Relaxed structures: Ag(111) on Sn-ended Ti2SnC(0001) (211 MAX structure)

The metal film is strained to fit the substrate, and the learned potential PET-MAD placed it. DFT then relaxed the substrate's upper half and the film's two nearest planes, with the rest of the film rigid.

The substrate's slab alone (14 C, 14 Sn and 28 Ti atoms), relaxed in r2SCAN+rVV10:
56
Lattice="-1.5781 8.1998 0 -6.3122 -5.4666 0 0 0 32.3085" pbc="T T F"
Ti -6.312 -3.644 5.5
Ti -4.734 -0.911 5.5
Ti -1.578 -0.911 5.5
Ti -6.312 1.822 5.5
Ti -3.156 1.822 5.5
Ti -4.734 4.556 5.5
Ti -1.578 4.556 5.5
C -4.734 -2.733 6.545
C -6.312 0 6.545
C -3.156 0 6.545
C 0 0 6.545
C -4.734 2.733 6.545
C -1.578 2.733 6.545
C -3.156 5.467 6.545
Ti -6.312 -1.822 7.696
Ti -3.156 -1.822 7.696
Ti -4.734 0.911 7.696
Ti -1.578 0.911 7.696
Ti -6.312 3.645 7.696
Ti -3.156 3.645 7.696
Ti -1.578 6.378 7.696
Sn -6.312 -3.644 10.012
Sn -4.734 -0.911 10.012
Sn -1.578 -0.911 10.012
Sn -6.312 1.822 10.012
Sn -3.156 1.822 10.012
Sn -4.734 4.556 10.012
Sn -1.578 4.555 10.012
Ti -6.312 -1.822 12.323
Ti -3.156 -1.822 12.323
Ti -4.734 0.911 12.323
Ti -1.578 0.911 12.323
Ti -6.312 3.644 12.323
Ti -3.156 3.644 12.323
Ti -1.578 6.378 12.323
C -4.734 -2.733 13.44
C -6.312 0 13.44
C -3.156 0 13.44
C 0 0 13.44
C -4.734 2.733 13.44
C -1.578 2.733 13.44
C -3.156 5.467 13.44
Ti -6.312 -3.644 14.539
Ti -4.734 -0.911 14.539
Ti -1.578 -0.911 14.539
Ti -6.312 1.822 14.539
Ti -3.156 1.822 14.539
Ti -4.734 4.555 14.539
Ti -1.578 4.555 14.539
Sn -6.307 -1.819 17.037
Sn -3.151 -1.819 17.037
Sn -4.729 0.914 17.037
Sn -1.573 0.914 17.037
Sn -6.307 3.647 17.037
Sn -3.151 3.647 17.037
Sn -1.573 6.381 17.037

The strained film alone (36 Ag atoms), relaxed in r2SCAN+rVV10:
36
Lattice="-1.5781 8.1998 0 -6.3122 -5.4666 0 0 0 32.3085" pbc="T T F"
Ag -5.246 -3.773 19.207
Ag -3.142 -1.951 19.207
Ag -5.772 -1.04 19.207
Ag -1.038 -0.128 19.207
Ag -3.668 0.783 19.207
Ag -6.298 1.694 19.207
Ag -1.564 2.605 19.207
Ag -4.194 3.516 19.207
Ag -2.09 5.338 19.207
Ag -6.3 -2.564 21.631
Ag -4.196 -0.742 21.631
Ag -6.826 0.169 21.631
Ag -2.092 1.08 21.631
Ag -4.722 1.992 21.631
Ag -7.352 2.903 21.631
Ag -2.618 3.814 21.631
Ag -5.248 4.725 21.631
Ag -3.144 6.547 21.631
Ag -4.721 -2.264 24.039
Ag -2.617 -0.442 24.039
Ag -5.247 0.469 24.039
Ag -0.513 1.38 24.039
Ag -3.143 2.292 24.039
Ag -5.773 3.203 24.039
Ag -1.039 4.114 24.039
Ag -3.669 5.025 24.039
Ag -1.565 6.847 24.039
Ag -5.247 -3.782 26.392
Ag -3.143 -1.96 26.392
Ag -5.773 -1.049 26.392
Ag -1.039 -0.138 26.392
Ag -3.669 0.773 26.392
Ag -6.299 1.684 26.392
Ag -1.565 2.595 26.392
Ag -4.195 3.506 26.392
Ag -2.091 5.329 26.392
